Relaxed point defects in IrSbS (Pca21)

Each is one defect in a periodic cell, named by the atoms that it adds and removes. Nearby atoms may have rearranged, and its site needn't be the most stable one. Unless it was free, the lattice is the bulk crystal's, which may come from another functional.

One S vacancy (Ir16S15Sb16, charge -4), loosely relaxed in r2SCAN+rVV10:
47
Lattice="-6.0582 -6.0466 6.058 6.0582 -6.0466 6.058 -6.0582 6.0466 6.058" pbc="T T T"
Ir 0.073 -1.576 3.021
Ir -2.949 1.594 3.024
Sb -2.278 -0.798 3.719
S -2.296 -3.758 5.328
S 3.763 -3.804 5.314
S 0.746 -2.262 5.349
S -5.326 3.785 5.339
S -5.308 -2.283 5.35
S -2.318 2.27 5.357
Ir -3.045 -1.6 6.005
Ir -0.041 -4.434 6.069
Sb 2.318 -5.256 6.756
Sb -6.756 -0.799 6.829
Sb -0.729 -0.809 6.8
Sb -3.774 0.745 6.819
Sb -3.738 -5.161 6.851
S -3.76 -8.317 8.355
S 2.311 -8.305 8.364
S -6.762 -3.751 8.377
S -0.732 -3.772 8.388
S -6.765 2.287 8.364
Ir 0.06 -7.667 9.116
Ir 0.089 -1.602 9.121
Ir -9.06 1.605 9.127
Ir -2.974 1.599 9.113
Ir -2.884 -4.495 9.176
Ir -6.051 -1.583 9.163
Sb -2.523 -1.056 9.547
Sb -2.291 -6.885 9.822
Sb -5.28 -5.197 9.809
Sb 0.743 -5.244 9.81
Sb -8.392 -0.8 9.813
Sb -5.311 0.8 9.809
S -2.308 -3.776 11.407
S -5.344 -2.269 11.392
Ir -0.058 -10.488 12.141
Ir -3.061 -7.676 12.137
Ir -6.12 -4.447 12.137
Ir -0.053 -4.439 12.129
Ir -3.085 -1.614 12.119
Ir -9.147 -1.563 12.152
Sb -0.738 -0.799 12.794
Sb -3.755 -5.261 12.86
Sb -6.784 -0.796 12.856
S -3.745 -8.338 14.425
S -6.781 -3.784 14.429
Sb -5.369 -5.26 15.884

One S vacancy (Ir16S15Sb16, charge +1, atomic moments summing to 0.7 μB), loosely relaxed in r2SCAN+rVV10:
47
Lattice="-6.0582 -6.0466 6.058 6.0582 -6.0466 6.058 -6.0582 6.0466 6.058" pbc="T T T"
Ir 0.066 -1.613 3.03
Ir -2.966 1.61 3.056
Sb -2.267 -0.792 3.715
S -2.289 -3.784 5.331
S 3.756 -3.803 5.336
S 0.728 -2.272 5.343
S -5.332 -2.264 5.383
S -2.311 2.264 5.351
Ir -3.049 -1.617 5.991
Ir -0.043 -4.432 6.08
Sb -3.738 -5.197 6.822
Sb 2.314 -5.247 6.776
Sb -6.786 -0.8 6.808
Sb -0.719 -0.805 6.754
Sb -3.752 0.777 6.763
S -3.755 -8.311 8.348
S 2.31 -8.296 8.374
S -6.732 -3.776 8.387
S -0.708 -3.791 8.37
S -6.769 2.269 8.373
Ir 0.055 -7.655 9.099
Ir 0.043 -1.627 9.08
Ir -9.03 1.619 9.095
Ir -2.986 1.587 9.083
Ir -2.895 -4.479 9.172
Ir -6.063 -1.588 9.161
Sb -2.39 -0.893 9.711
Sb -2.305 -6.904 9.826
Sb -5.298 -5.24 9.822
Sb 0.724 -5.241 9.822
Sb -8.398 -0.78 9.816
Sb -5.347 0.813 9.82
S -2.289 -3.825 11.424
S -5.355 -2.273 11.402
S 0.716 -2.266 11.395
Ir -0.049 -10.482 12.135
Ir -3.09 -7.664 12.144
Ir -6.105 -4.434 12.138
Ir -0.051 -4.438 12.141
Ir -9.137 -1.605 12.126
Ir -3.102 -1.63 12.099
Sb -3.76 -5.249 12.849
Sb -6.778 -0.799 12.835
Sb -0.728 -0.809 12.808
S -3.738 -8.306 14.428
S -6.783 -3.789 14.432
Sb -5.353 -5.248 15.869

One S vacancy (Ir16S15Sb16, charge -1, atomic moments summing to 0.8 μB), loosely relaxed in r2SCAN+rVV10:
47
Lattice="-6.0582 -6.0466 6.058 6.0582 -6.0466 6.058 -6.0582 6.0466 6.058" pbc="T T T"
Ir 0.066 -1.597 3.019
Ir -2.965 1.614 3.052
Sb -2.274 -0.792 3.729
S -2.293 -3.775 5.336
S 3.754 -3.814 5.324
S 0.734 -2.264 5.344
S -5.33 -2.272 5.378
S -2.309 2.274 5.357
Ir -3.041 -1.599 6.025
Ir -0.043 -4.431 6.084
Sb 2.319 -5.254 6.774
Sb -3.74 -5.174 6.83
Sb -6.772 -0.807 6.805
Sb -0.711 -0.809 6.779
Sb -3.747 0.789 6.786
S -3.746 -8.286 8.35
S 2.33 -8.302 8.384
S -6.752 -3.771 8.381
S -0.71 -3.786 8.383
S -6.761 2.27 8.377
Ir 0.061 -7.678 9.121
Ir 0.056 -1.637 9.09
Ir -9.031 1.61 9.099
Ir -2.98 1.604 9.091
Ir -2.899 -4.455 9.16
Ir -6.01 -1.581 9.153
Sb -2.566 -1.039 9.551
Sb -2.295 -6.873 9.824
Sb 0.731 -5.252 9.817
Sb -5.286 -5.218 9.807
Sb -8.366 -0.791 9.812
Sb -5.321 0.82 9.828
S -2.3 -3.797 11.417
S -5.352 -2.27 11.412
S 0.708 -2.261 11.395
Ir -0.056 -10.483 12.135
Ir -3.072 -7.673 12.14
Ir -6.11 -4.444 12.133
Ir -0.049 -4.443 12.136
Ir -9.142 -1.582 12.128
Ir -3.105 -1.627 12.114
Sb -3.751 -5.25 12.842
Sb -0.748 -0.805 12.794
Sb -6.78 -0.8 12.86
S -3.734 -8.299 14.449
S -6.782 -3.803 14.444
Sb -5.362 -5.272 15.876

One S vacancy (Ir16S15Sb16, charge -3, atomic moments summing to 0.8 μB), loosely relaxed in r2SCAN+rVV10:
47
Lattice="-6.0582 -6.0466 6.058 6.0582 -6.0466 6.058 -6.0582 6.0466 6.058" pbc="T T T"
Ir 0.075 -1.584 3.016
Ir -2.949 1.62 3.028
Sb -2.277 -0.788 3.714
S -2.306 -3.77 5.342
S 3.756 -3.809 5.326
S -5.325 -2.273 5.345
S -5.343 3.795 5.343
S 0.735 -2.261 5.35
S -2.324 2.259 5.365
Ir -3.054 -1.599 5.997
Ir -0.041 -4.438 6.066
Sb 2.318 -5.258 6.771
Sb -3.739 -5.174 6.847
Sb -6.755 -0.803 6.812
Sb -0.733 -0.814 6.793
Sb -3.776 0.74 6.82
S -3.753 -8.324 8.356
S 2.316 -8.313 8.377
S -6.746 -3.751 8.38
S -0.709 -3.777 8.383
S -6.761 2.277 8.375
Ir 0.061 -7.667 9.109
Ir -6.047 -1.572 9.146
Ir 0.071 -1.61 9.11
Ir -9.044 1.599 9.118
Ir -2.957 1.587 9.11
Ir -2.892 -4.442 9.17
Sb -2.539 -1.069 9.574
Sb -2.299 -6.866 9.806
Sb -5.278 -5.209 9.805
Sb 0.75 -5.245 9.812
Sb -8.381 -0.802 9.822
Sb -5.306 0.803 9.813
S -2.309 -3.786 11.424
S -5.35 -2.267 11.388
Ir -0.053 -10.478 12.136
Ir -3.061 -7.667 12.123
Ir -6.115 -4.449 12.129
Ir -0.055 -4.438 12.128
Ir -9.155 -1.578 12.149
Ir -3.087 -1.616 12.136
Sb -6.788 -0.802 12.849
Sb -0.744 -0.794 12.798
Sb -3.755 -5.256 12.855
S -3.739 -8.305 14.428
S -6.774 -3.797 14.439
Sb -5.358 -5.266 15.885

One interstitial Ir atom (Ir17S16Sb16, charge +1), loosely relaxed in r2SCAN+rVV10:
49
Lattice="-6.0582 -6.0466 6.058 6.0582 -6.0466 6.058 -6.0582 6.0466 6.058" pbc="T T T"
Ir 0.068 -1.611 3.008
Ir -2.981 1.592 3.018
Sb -2.294 -0.809 3.69
S -2.141 -3.598 4.986
S 0.842 -2.194 5.219
S 3.774 -3.807 5.325
S -5.326 -2.307 5.345
S -2.302 2.237 5.315
S -5.348 3.747 5.374
Ir 0.226 -4.31 5.728
Ir -3.053 -1.634 6.005
Ir -6.089 1.559 6.098
Sb 2.329 -5.285 6.742
Sb -3.712 0.772 6.745
Sb -0.762 -6.745 6.796
Sb -6.777 -0.851 6.78
Sb -0.721 -0.846 6.8
Sb -4.008 -5.474 6.937
Ir -1.849 -4.328 7.022
S -6.759 2.24 8.304
S -3.717 -8.345 8.374
S -6.808 -3.798 8.358
S -3.77 -2.294 8.42
S -0.783 -3.75 8.865
Ir 0.064 -7.667 9.095
Ir -6.021 -1.653 9.103
Ir -9.036 1.583 9.068
Ir -2.937 1.59 9.053
Ir 0.057 -1.615 9.152
Ir -3.051 -4.471 9.311
Sb -5.267 0.726 9.597
Sb -2.284 -6.89 9.839
Sb -5.421 -5.259 9.845
Sb -8.38 -0.831 9.836
Sb -2.311 -0.823 9.818
Sb 0.79 -5.333 9.873
S -5.367 -2.297 11.405
S -2.36 -3.829 11.509
Ir -0.105 -10.506 12.129
Ir -3.07 -7.691 12.118
Ir -6.148 -4.466 12.15
Ir -9.185 -1.69 12.14
Ir -3.117 -1.658 12.12
Sb -0.784 -0.852 12.817
Sb -3.8 -5.311 12.854
S -3.756 -8.327 14.438
S -6.753 -3.792 14.426
S -3.76 -2.287 14.401
Sb -5.324 -5.237 15.878

One interstitial Ir atom (Ir17S16Sb16, charge +3), loosely relaxed in r2SCAN+rVV10:
49
Lattice="-6.0582 -6.0466 6.058 6.0582 -6.0466 6.058 -6.0582 6.0466 6.058" pbc="T T T"
Ir -2.964 1.614 3.022
Ir 0.081 -1.683 3.057
Sb -2.272 -0.81 3.719
S 3.678 -3.814 5.314
S -2.307 -3.743 5.336
S -2.277 2.259 5.321
S 0.69 -2.315 5.384
S -5.334 3.781 5.353
Ir -3.096 -1.574 6.035
Ir -0.082 -4.462 6.098
Sb -3.767 -5.323 6.554
Sb 2.264 -5.285 6.786
Sb -0.742 -0.822 6.809
Sb -3.724 0.858 6.755
Sb -6.787 5.218 6.804
S -7.061 -3.658 8.185
S -3.743 -8.33 8.35
Ir -4.88 -3.877 8.268
S -3.763 -1.934 8.255
S 2.327 -8.308 8.361
S -0.663 -3.787 8.412
S -6.781 2.251 8.366
Ir -6.007 -1.572 9.043
Ir 0.081 -7.675 9.083
Ir 0.07 -1.611 9.123
Ir -9.015 1.618 9.118
Ir -2.962 1.616 9.101
Ir -2.723 -4.51 9.356
Sb -2.249 -6.972 9.844
Sb 0.754 -5.275 9.838
Sb -8.365 -0.806 9.797
Sb -5.346 0.843 9.817
Sb -2.233 -0.755 9.879
Sb -5.151 -5.537 10.087
S 0.693 -8.285 11.358
S -5.331 -2.278 11.38
S -2.237 -3.835 11.503
Ir -0.16 -10.442 12.07
Ir -3.124 -7.671 12.137
Ir -0.033 -4.425 12.139
Ir -9.126 -1.651 12.102
Ir -3.077 -1.646 12.117
Ir -6.111 -4.46 12.164
Sb -0.747 -6.813 12.796
Sb -6.768 -0.843 12.822
Sb -3.754 -5.257 12.906
S -3.786 -8.3 14.433
S -6.777 -3.783 14.417
Sb -5.328 -5.227 15.829

One interstitial Ir atom (Ir17S16Sb16, charge -1), loosely relaxed in r2SCAN+rVV10:
49
Lattice="-6.0582 -6.0466 6.058 6.0582 -6.0466 6.058 -6.0582 6.0466 6.058" pbc="T T T"
Ir 0.142 -1.643 2.963
Ir -2.977 1.613 3.011
Sb -2.175 -0.757 3.563
S -2.245 -3.849 5.3
S 3.772 -3.798 5.325
S 0.742 -2.284 5.314
S -2.344 2.238 5.36
Ir -2.865 -1.631 5.735
Ir -0.049 -4.451 6.063
Sb -0.72 -0.824 6.738
Sb -3.741 -5.244 6.816
Sb 2.309 -5.249 6.763
Sb -3.806 0.587 6.764
Ir -4.952 -2.076 7.042
S -6.802 -3.805 8.436
S -0.724 -3.815 8.393
S 2.282 -2.278 8.364
S -6.749 2.246 8.376
S -3.816 -2.393 8.863
Ir 0.058 -7.652 9.047
Ir 0.059 -1.637 9.076
Ir -2.974 1.543 9.067
Ir -9.026 1.577 9.084
Ir -2.958 -4.513 9.185
Ir -6.127 -1.616 9.339
Sb -2.271 -6.923 9.826
Sb -5.324 -5.288 9.835
Sb 0.731 -5.268 9.824
Sb -2.244 -0.79 9.835
Sb -5.329 0.788 9.837
Sb -8.457 -0.811 9.856
S 1.029 -8.552 10.947
S -2.313 -3.821 11.443
S 0.733 -2.313 11.373
S -5.396 -2.267 11.511
Ir -0.065 -10.57 12.134
Ir -3.122 -7.688 12.131
Ir -6.129 -4.451 12.141
Ir -0.092 -4.452 12.143
Ir -3.062 -1.62 12.131
Ir -9.175 -1.628 12.15
Sb -3.8 -5.263 12.843
Sb -0.693 -0.855 12.805
Sb -6.833 -0.779 12.85
Sb -0.906 -6.745 12.988
S -3.7 -2.266 14.345
S -6.778 -3.815 14.407
S -9.753 -2.32 14.416
Sb -5.329 -5.279 15.858

One interstitial Ir atom (Ir17S16Sb16, charge -3), loosely relaxed in r2SCAN+rVV10:
49
Lattice="-6.0582 -6.0466 6.058 6.0582 -6.0466 6.058 -6.0582 6.0466 6.058" pbc="T T T"
Ir 0.116 -1.655 2.987
Ir -2.985 1.617 3.016
Sb -2.199 -0.752 3.56
S -2.199 -3.766 5.285
S 3.776 -3.781 5.334
S 0.751 -2.282 5.34
S -5.309 3.718 5.32
S -2.333 2.254 5.359
Ir -2.873 -1.54 5.756
Ir -0.044 -4.444 6.059
Sb -3.786 0.638 6.746
Sb 2.301 -5.257 6.76
Sb -3.786 -5.195 6.819
Sb -0.711 -0.818 6.775
Ir -5.008 -2.309 6.958
S -6.817 -3.831 8.436
S -0.737 -3.796 8.395
S -6.763 2.236 8.377
S -3.787 -2.412 8.773
Ir 0.055 -7.626 9.017
Ir 0.072 -1.602 9.104
Ir -2.981 1.55 9.064
Ir -9.034 1.581 9.104
Ir -2.954 -4.534 9.207
Ir -6.13 -1.627 9.292
Sb -2.27 -6.929 9.834
Sb 0.728 -5.266 9.82
Sb -2.247 -0.783 9.85
Sb -5.331 0.773 9.834
Sb -5.318 -5.307 9.854
Sb -8.444 -0.793 9.853
S 1.199 -8.482 10.847
S -2.302 -3.82 11.446
S -5.403 -2.273 11.473
Ir -3.124 -7.68 12.146
Ir -9.177 -1.607 12.149
Ir -3.074 -1.643 12.126
Ir -6.114 -4.454 12.166
Ir -0.083 -4.47 12.155
Ir -0.177 -10.641 12.253
Sb -0.706 -0.922 12.803
Sb -6.843 -0.764 12.829
Sb -0.845 -6.797 12.936
Sb -3.783 -5.265 12.868
S -3.728 -2.277 14.308
S -3.778 -8.311 14.435
S -6.778 -3.799 14.427
S -9.773 -2.314 14.414
Sb -5.343 -5.23 15.949

One interstitial Ir atom (Ir17S16Sb16, charge +2, atomic moments summing to 0.9 μB), loosely relaxed in r2SCAN+rVV10:
49
Lattice="-6.0582 -6.0466 6.058 6.0582 -6.0466 6.058 -6.0582 6.0466 6.058" pbc="T T T"
Ir 0.064 -1.626 3.026
Ir -2.983 1.59 3.028
Sb -2.299 -0.814 3.706
S -2.16 -3.575 4.912
S 0.843 -2.215 5.241
S 3.786 -3.807 5.329
S -2.307 2.238 5.319
S -5.332 -2.314 5.351
S -5.345 3.744 5.375
Ir 0.244 -4.337 5.762
Ir -3.056 -1.672 6.055
Ir -6.088 1.553 6.092
Sb 2.375 -5.286 6.749
Sb -3.712 0.773 6.749
Sb -0.718 -0.846 6.813
Sb -3.977 -5.459 6.935
Ir -1.858 -4.187 6.966
S -6.755 2.229 8.297
S -3.728 -8.348 8.377
S -6.805 -3.802 8.365
S -3.78 -2.282 8.436
S -0.796 -3.732 8.86
Ir 0.056 -7.671 9.088
Ir -6.026 -1.654 9.107
Ir -2.945 1.589 9.065
Ir 0.06 -1.611 9.164
Ir -3.042 -4.459 9.285
Sb -5.278 0.72 9.599
Sb -2.291 -6.892 9.833
Sb -5.415 -5.266 9.841
Sb -8.392 -0.836 9.823
Sb -2.306 -0.816 9.829
Sb 0.781 -5.335 9.861
S -5.372 -2.295 11.411
S -2.364 -3.831 11.5
Ir -0.092 -10.505 12.136
Ir -3.073 -7.696 12.115
Ir -6.155 -4.465 12.143
Ir -9.182 -1.679 12.147
Ir -3.108 -1.66 12.129
Sb -0.722 -6.902 12.837
Sb -3.809 -5.318 12.837
Sb -0.765 -0.856 12.828
Sb -6.812 -0.738 12.838
S -3.758 -8.335 14.438
S -6.761 -3.8 14.427
S -3.764 -2.287 14.401
Ir -2.986 -4.466 15.099
Sb -5.325 -5.234 15.879

One interstitial Ir atom (Ir17S16Sb16, charge +4, atomic moments summing to 0.9 μB), loosely relaxed in r2SCAN+rVV10:
49
Lattice="-6.0582 -6.0466 6.058 6.0582 -6.0466 6.058 -6.0582 6.0466 6.058" pbc="T T T"
Ir -2.96 1.617 3.031
Ir 0.08 -1.684 3.054
Sb -2.275 -0.807 3.724
S 3.686 -3.815 5.308
S -2.3 -3.748 5.333
S -2.276 2.253 5.323
S -5.333 3.78 5.347
S 0.692 -2.31 5.383
Ir -3.107 -1.59 6.043
Ir -0.076 -4.464 6.098
Sb -3.736 -5.332 6.543
Sb 2.274 -5.285 6.787
Sb -0.744 -0.821 6.811
Sb -3.729 0.857 6.755
Sb -6.78 5.212 6.804
S -7.071 -3.641 8.191
Ir -4.872 -3.85 8.254
S -3.768 -1.911 8.261
S 2.321 -8.304 8.362
S -0.651 -3.78 8.398
S -6.787 2.246 8.37
Ir -6.015 -1.589 9.048
Ir 0.077 -7.676 9.083
Ir 0.067 -1.615 9.124
Ir -9.019 1.626 9.119
Ir -2.963 1.613 9.1
Ir -2.707 -4.513 9.334
Sb -2.262 -6.995 9.839
Sb 0.747 -5.278 9.837
Sb -8.372 -0.798 9.794
Sb -5.344 0.84 9.821
Sb -2.229 -0.753 9.89
Sb -5.145 -5.528 10.093
S 0.693 -8.286 11.355
S -5.33 -2.278 11.382
S -2.244 -3.835 11.491
Ir -0.15 -10.441 12.098
Ir -3.124 -7.672 12.14
Ir -0.041 -4.42 12.141
Ir -9.121 -1.66 12.098
Ir -3.074 -1.649 12.122
Ir -6.11 -4.457 12.168
Sb -0.752 -6.812 12.793
Sb -6.764 -0.847 12.819
Sb -3.755 -5.258 12.908
S -3.789 -8.296 14.433
S -6.783 -3.78 14.418
S -9.812 -2.289 14.401
Sb -5.338 -5.228 15.829

One interstitial Ir atom (Ir17S16Sb16, charge -2, atomic moments summing to 0.7 μB), loosely relaxed in r2SCAN+rVV10:
49
Lattice="-6.0582 -6.0466 6.058 6.0582 -6.0466 6.058 -6.0582 6.0466 6.058" pbc="T T T"
Ir 0.121 -1.654 2.985
Ir -2.987 1.613 3.012
Sb -2.194 -0.755 3.566
S -2.224 -3.796 5.299
S 3.773 -3.789 5.338
S 0.745 -2.279 5.333
S -5.314 3.72 5.317
S -2.336 2.252 5.357
Ir -2.883 -1.551 5.762
Ir -0.049 -4.444 6.059
Sb -3.774 0.659 6.745
Sb 2.303 -5.256 6.757
Sb -3.772 -5.223 6.819
Sb -0.715 -0.82 6.771
Ir -5.006 -2.285 6.972
S -6.814 -3.833 8.443
S -0.729 -3.797 8.393
S -6.759 2.236 8.375
S -3.796 -2.396 8.794
Ir 0.056 -7.627 9.02
Ir 0.07 -1.61 9.099
Ir -9.033 1.58 9.098
Ir -2.978 1.554 9.069
Ir -2.956 -4.522 9.194
Ir -6.127 -1.626 9.302
Sb -2.268 -6.922 9.832
Sb 0.724 -5.263 9.813
Sb -2.247 -0.783 9.842
Sb -5.334 0.779 9.83
Sb -5.319 -5.302 9.853
Sb -8.449 -0.799 9.85
S 1.184 -8.488 10.854
S -2.31 -3.827 11.442
S -5.399 -2.27 11.483
Ir -3.121 -7.682 12.141
Ir -0.08 -4.469 12.146
Ir -9.175 -1.616 12.149
Ir -3.073 -1.64 12.123
Ir -0.154 -10.626 12.241
Ir -6.119 -4.455 12.158
Sb -0.704 -0.913 12.804
Sb -6.839 -0.769 12.83
Sb -3.791 -5.268 12.864
Sb -0.855 -6.792 12.953
S -3.715 -2.27 14.317
S -3.776 -8.315 14.431
S -6.773 -3.801 14.425
S -9.766 -2.31 14.421
Sb -5.342 -5.234 15.936

One interstitial Sb atom (Ir16S16Sb17, charge +1), loosely relaxed in r2SCAN+rVV10:
49
Lattice="-6.0582 -6.0466 6.058 6.0582 -6.0466 6.058 -6.0582 6.0466 6.058" pbc="T T T"
Ir 0.089 -1.642 2.97
Sb -2.261 -0.768 3.567
S -2.299 -3.794 5.257
S 3.738 -3.766 5.308
S 0.712 -2.277 5.307
S -2.338 2.224 5.3
Ir -3.008 -1.552 5.808
Ir -0.07 -4.433 6.018
Sb -3.742 -5.388 6.71
Sb -0.746 -0.836 6.734
Sb -3.729 0.752 6.731
Sb 2.288 -5.231 6.751
Sb -4.344 -2.717 7.469
S -0.746 -3.774 8.335
S -6.759 2.23 8.341
S -3.748 3.728 8.319
S -6.895 -3.833 8.41
Ir 0.003 -7.648 9.022
Ir 0.087 -1.623 9.047
Ir -2.97 1.606 9.049
Ir -2.975 -4.519 9.112
Ir 3.045 -4.432 9.054
Ir -9.013 1.6 9.059
Ir -6.05 -1.626 9.182
S -3.704 -2.35 9.661
Sb -2.333 -6.924 9.773
Sb -5.368 -5.303 9.807
Sb 0.696 -5.253 9.757
Sb -8.422 -0.812 9.769
Sb -5.323 0.798 9.791
Sb -2.063 -0.595 9.939
S 0.656 -8.294 11.129
S 0.729 -2.337 11.354
S -2.224 -3.856 11.472
S -5.52 -2.25 11.531
Ir -0.05 -10.573 12.049
Ir -3.114 -7.67 12.106
Ir -6.147 -4.458 12.116
Ir -0.048 -4.502 12.121
Ir -9.168 -1.68 12.071
Ir -3.052 -1.592 12.202
Sb -0.766 -6.874 12.804
Sb -3.782 -5.253 12.812
Sb -0.685 -0.849 12.797
Sb -6.876 -0.741 12.831
S -3.77 -8.321 14.382
S -6.786 -3.784 14.382
S -3.754 -2.281 14.37
Sb -5.297 -5.242 15.796

One interstitial Sb atom (Ir16S16Sb17, charge +3), loosely relaxed in r2SCAN+rVV10:
49
Lattice="-6.0582 -6.0466 6.058 6.0582 -6.0466 6.058 -6.0582 6.0466 6.058" pbc="T T T"
Sb -0.62 -0.807 0.814
Ir 0.103 -1.609 3.09
Ir -2.959 1.649 3.069
Sb -2.253 -0.748 3.755
S -2.266 -3.767 5.323
S 0.727 -2.233 5.378
S -2.3 2.252 5.368
S -5.283 3.782 5.367
Ir -3.066 -1.598 6.016
Ir -0.036 -4.404 6.072
Ir -6.061 1.62 6.101
Sb -3.721 -5.31 6.719
Sb -0.733 -6.768 6.802
Sb 2.312 -5.177 6.827
Sb -0.73 -0.812 6.834
Sb -3.705 0.808 6.826
S -4.269 -2.734 7.594
S -3.732 -8.283 8.362
S 2.358 -8.269 8.413
S -6.842 -3.807 8.402
S -0.694 -3.733 8.386
S -6.714 2.279 8.384
Ir 0.073 -7.615 9.073
Ir -2.971 -4.456 9.079
Ir -6.024 -1.623 9.055
Ir 0.174 -1.569 9.139
Ir -8.932 1.666 9.093
Ir -2.936 1.738 9.121
Sb -3.519 -2.046 9.727
Sb -2.287 -6.861 9.818
Sb -5.339 -5.257 9.846
Sb 0.742 -5.205 9.819
Sb -8.34 -0.775 9.812
Sb -5.292 0.844 9.811
Sb -1.747 -0.228 10.2
S 0.678 -8.257 11.276
S -2.323 -9.72 11.457
S -2.22 -3.813 11.509
S -5.41 -2.313 11.518
Ir -0.037 -10.519 12.089
Ir -9.098 -1.625 12.119
Ir -3.083 -7.615 12.152
Ir -6.118 -4.44 12.168
Ir -3.004 -1.554 12.281
Sb -0.734 -6.811 12.8
Sb -3.756 -5.226 12.861
S -3.708 -8.28 14.441
S -6.728 -3.73 14.433
Sb -5.17 -5.156 15.834

One interstitial Sb atom (Ir16S16Sb17, charge +5), loosely relaxed in r2SCAN+rVV10:
49
Lattice="-6.0582 -6.0466 6.058 6.0582 -6.0466 6.058 -6.0582 6.0466 6.058" pbc="T T T"
Ir 0.085 -1.66 2.951
Ir -2.929 1.644 2.96
Sb -2.205 -0.713 3.721
S 0.75 -2.278 5.238
S -2.289 -3.762 5.255
S 3.755 -3.789 5.26
Ir -3.053 -1.592 5.943
Ir -0.049 -4.378 6
Sb -0.985 -6.576 6.732
Sb -3.783 -5.184 6.687
Sb 2.321 -5.19 6.719
Sb -0.683 -0.851 6.693
Sb -3.709 0.821 6.7
S -3.619 -2.171 8.133
S -6.781 -3.766 8.237
S -0.693 -3.768 8.328
S -6.738 2.255 8.287
S 2.521 -8.332 8.478
Ir -6.066 -1.574 8.863
Ir 0.147 -7.715 8.985
Ir -2.969 -4.373 9.048
Ir 0.093 -1.617 9.043
Ir -8.977 1.598 9.049
Ir -2.973 1.604 9.045
Sb -2.304 -6.87 9.699
Sb -5.378 -5.364 9.693
Sb 0.788 -5.237 9.723
Sb -8.365 -0.832 9.695
Sb -5.348 0.796 9.725
Sb -2.218 -0.74 9.765
Sb -4.621 -2.773 10.46
S 0.731 -8.29 11.301
S -8.333 -3.749 11.342
S 0.74 -2.273 11.304
S -2.228 -3.835 11.422
Ir -0.057 -10.452 12.041
Ir -3.073 -7.682 12.016
Ir -0.007 -4.422 12.035
Ir -6.089 -4.418 12.141
Ir -9.17 -1.611 12.06
Ir -3.057 -1.6 12.174
Sb -0.754 -6.795 12.648
Sb -0.652 -0.79 12.748
Sb -3.727 -5.314 12.828
S -5.38 -2.214 12.782
S -3.748 -8.323 14.332
S -9.801 -2.287 14.334
S -6.822 -3.91 14.454
Sb -5.271 -5.271 15.826

One interstitial Sb atom (Ir16S16Sb17, charge -1), loosely relaxed in r2SCAN+rVV10:
49
Lattice="-6.0582 -6.0466 6.058 6.0582 -6.0466 6.058 -6.0582 6.0466 6.058" pbc="T T T"
Ir 0.116 -1.58 3.038
Ir -2.956 1.677 3.059
Sb -2.224 -0.696 3.685
S -2.215 -3.774 5.221
S 0.778 -2.217 5.35
S -2.296 2.252 5.373
S -5.303 3.773 5.368
Ir -2.938 -1.6 5.911
Ir -0.017 -4.359 6.078
Ir -6.022 1.602 6.19
Sb -3.757 -5.297 6.613
Sb 2.307 -5.156 6.83
Sb -0.674 -0.792 6.779
Sb -3.663 0.748 6.827
Sb -6.707 5.291 6.807
Sb -0.853 -6.676 6.918
Sb -6.712 -0.803 6.881
S -3.857 -2.849 7.483
S -3.706 -8.288 8.385
S 2.339 -8.238 8.413
S -6.79 -3.713 8.42
S -0.675 -3.742 8.402
S -6.704 2.28 8.426
Ir -2.914 -4.616 8.869
Ir 0.078 -7.596 9.133
Ir 0.13 -1.571 9.104
Ir -9.009 1.674 9.093
Ir -2.928 1.698 9.124
Ir -6.132 -1.521 9.274
Sb -5.285 -5.229 9.797
Sb -3.801 -2.379 9.763
Sb -8.447 -0.747 9.818
Sb -2.247 -6.823 9.876
Sb 0.747 -5.197 9.875
Sb -5.283 0.833 9.857
Sb -2.012 -0.511 9.992
S 0.723 -8.279 11.292
S -2.3 -9.752 11.441
S -5.551 -2.192 11.643
S -2.107 -3.681 11.69
Ir -0.044 -10.474 12.068
Ir -9.173 -1.624 12.116
Ir -3.036 -7.612 12.163
Ir -6.093 -4.416 12.159
Ir -3.017 -1.505 12.322
Sb -3.702 -5.182 12.829
S -3.749 -8.273 14.423
S -6.747 -3.716 14.437
Sb -5.278 -5.175 15.822

One interstitial Sb atom (Ir16S16Sb17, charge +2, atomic moments summing to 0.8 μB), loosely relaxed in r2SCAN+rVV10:
49
Lattice="-6.0582 -6.0466 6.058 6.0582 -6.0466 6.058 -6.0582 6.0466 6.058" pbc="T T T"
Ir 0.084 -1.648 2.963
Sb -2.256 -0.769 3.587
S -2.295 -3.804 5.245
S 3.742 -3.786 5.312
S 0.717 -2.28 5.298
S -2.335 2.234 5.294
Ir -3.009 -1.575 5.833
Ir -0.07 -4.427 6.017
Sb -3.725 -5.387 6.703
Sb 2.28 -5.24 6.744
Sb -0.734 -0.831 6.718
Sb -3.724 0.756 6.716
Sb -0.828 -6.773 6.792
Sb -4.344 -2.729 7.485
S -0.738 -3.774 8.336
S -6.76 2.23 8.337
S -3.753 3.728 8.317
S -6.867 -3.841 8.411
Ir 0.014 -7.655 9.029
Ir 3.052 -4.435 9.042
Ir 0.082 -1.622 9.046
Ir -2.968 1.606 9.042
Ir -2.974 -4.52 9.094
Ir -9.019 1.604 9.052
Ir -6.047 -1.632 9.177
S -3.744 -2.399 9.747
Sb -2.328 -6.929 9.773
Sb -5.356 -5.32 9.817
Sb 0.703 -5.249 9.762
Sb -8.423 -0.811 9.764
Sb -5.327 0.802 9.786
Sb -2.098 -0.627 9.868
S 0.65 -8.273 11.159
S 0.726 -2.325 11.349
S -2.217 -3.873 11.466
S -5.541 -2.234 11.542
Ir -0.036 -10.506 12.082
Ir -3.108 -7.682 12.106
Ir -0.043 -4.485 12.121
Ir -6.14 -4.446 12.113
Ir -9.175 -1.677 12.07
Ir -3.069 -1.604 12.162
Sb -0.774 -6.851 12.811
Sb -3.782 -5.263 12.81
Sb -0.691 -0.842 12.788
S -3.768 -8.322 14.38
S -6.783 -3.783 14.379
S -3.744 -2.268 14.374
Sb -5.303 -5.229 15.802
